Relaxed structures from a DFT study of CH3NH adsorbed on Co(0001)

They can include metastable forms and reference structures, such as a clean host or a free molecule. Learned potentials proposed many of the starting structures, and made any amorphous part.

A slab (CCo64H4N, net moment 104.1 μB), relaxed in rev-vdW-DF2 with the first 32 atoms held:
70
Lattice="9.913 0 0 -4.9565 8.5849 0 0 0 22.5" pbc="T T F"
Co 0 1.431 6
Co 2.478 1.431 6
Co 4.957 1.431 6
Co 7.435 1.431 6
Co -1.239 3.577 6
Co 1.239 3.577 6
Co 3.717 3.577 6
Co 6.196 3.577 6
Co -2.478 5.723 6
Co 0 5.723 6
Co 2.478 5.723 6
Co 4.957 5.723 6
Co -3.717 7.87 6
Co -1.239 7.87 6
Co 1.239 7.87 6
Co 3.717 7.87 6
Co 1.239 0.715 8.001
Co 3.717 0.715 8.001
Co 6.196 0.715 8.001
Co 8.674 0.715 8.001
Co 0 2.862 8.001
Co 2.478 2.862 8.001
Co 4.957 2.862 8.001
Co 7.435 2.862 8.001
Co -1.239 5.008 8.001
Co 1.239 5.008 8.001
Co 3.717 5.008 8.001
Co 6.196 5.008 8.001
Co -2.478 7.154 8.001
Co 0 7.154 8.001
Co 2.478 7.154 8.001
Co 4.957 7.154 8.001
Co 0.009 1.427 10.037
Co 2.486 1.428 10.037
Co 4.963 1.445 10.047
Co 7.446 1.443 10.047
Co -1.241 3.564 10.046
Co 1.248 3.572 10.039
Co 3.736 3.567 10.048
Co -2.466 5.72 10.03
Co 0.008 5.714 10.037
Co 2.484 5.713 10.039
Co 4.958 5.719 10.03
Co -3.709 7.867 10.037
Co -1.228 7.868 10.034
Co 1.246 7.856 10.028
Co 3.722 7.867 10.034
Co 6.204 3.562 10.076
Co 6.203 0.654 11.93
Co 1.246 0.718 11.981
Co 3.72 0.709 11.974
Co 8.685 0.708 11.976
Co -0.005 2.857 11.98
Co 2.495 2.859 11.98
Co -1.229 5.009 11.97
Co 1.244 4.994 11.984
Co 3.717 5.012 11.974
Co 6.199 5.059 11.957
Co -0.001 7.14 11.979
Co 2.489 7.14 11.98
Co -2.468 7.164 11.974
Co 4.958 7.165 11.973
Co 7.435 2.849 12.099
Co 4.967 2.853 12.098
N 6.202 2.83 13.63
H 6.195 1.919 14.107
H 6.211 4.88 14.226
C 6.206 3.87 14.678
H 5.305 3.796 15.31
H 7.106 3.787 15.31

A slab (CCo64H4N, net moment 104.1 μB), relaxed in rev-vdW-DF2 with the first 32 atoms held:
70
Lattice="9.913 0 0 -4.9565 8.5849 0 0 0 22.5" pbc="T T F"
Co 0 1.431 6
Co 2.478 1.431 6
Co 4.957 1.431 6
Co 7.435 1.431 6
Co -1.239 3.577 6
Co 1.239 3.577 6
Co 3.717 3.577 6
Co 6.196 3.577 6
Co -2.478 5.723 6
Co 0 5.723 6
Co 2.478 5.723 6
Co 4.957 5.723 6
Co -3.717 7.87 6
Co -1.239 7.87 6
Co 1.239 7.87 6
Co 3.717 7.87 6
Co 1.239 0.715 8.001
Co 3.717 0.715 8.001
Co 6.196 0.715 8.001
Co 8.674 0.715 8.001
Co 0 2.862 8.001
Co 2.478 2.862 8.001
Co 4.957 2.862 8.001
Co 7.435 2.862 8.001
Co -1.239 5.008 8.001
Co 1.239 5.008 8.001
Co 3.717 5.008 8.001
Co 6.196 5.008 8.001
Co -2.478 7.154 8.001
Co 0 7.154 8.001
Co 2.478 7.154 8.001
Co 4.957 7.154 8.001
Co -0.009 1.418 10.047
Co 2.493 1.431 10.028
Co 4.969 1.431 10.039
Co 7.453 1.42 10.048
Co -1.233 3.572 10.037
Co 1.246 3.568 10.034
Co 3.729 3.575 10.037
Co 6.204 3.572 10.039
Co -2.47 5.717 10.037
Co 0.006 5.717 10.037
Co 2.487 5.714 10.03
Co 4.966 5.731 10.046
Co -3.722 7.854 10.047
Co -1.235 7.866 10.034
Co 1.243 7.87 10.03
Co 3.734 7.87 10.075
Co 1.296 0.739 11.931
Co 3.735 0.713 11.98
Co 6.192 0.714 11.973
Co 7.445 2.848 11.98
Co 0.006 2.862 11.974
Co 2.49 2.869 11.979
Co 4.971 2.864 11.984
Co -1.238 5 11.981
Co 1.236 4.994 11.973
Co 3.721 4.998 11.97
Co 6.197 5.014 11.98
Co -2.466 7.148 11.976
Co -0.009 7.147 11.973
Co 2.436 7.125 11.956
Co 8.687 0.711 12.098
Co 4.967 7.16 12.099
N 4.363 8.235 13.63
H 0.192 0.108 14.109
H 2.587 7.206 14.218
C 3.462 7.709 14.674
H 3.979 6.965 15.302
H 3.079 8.524 15.31
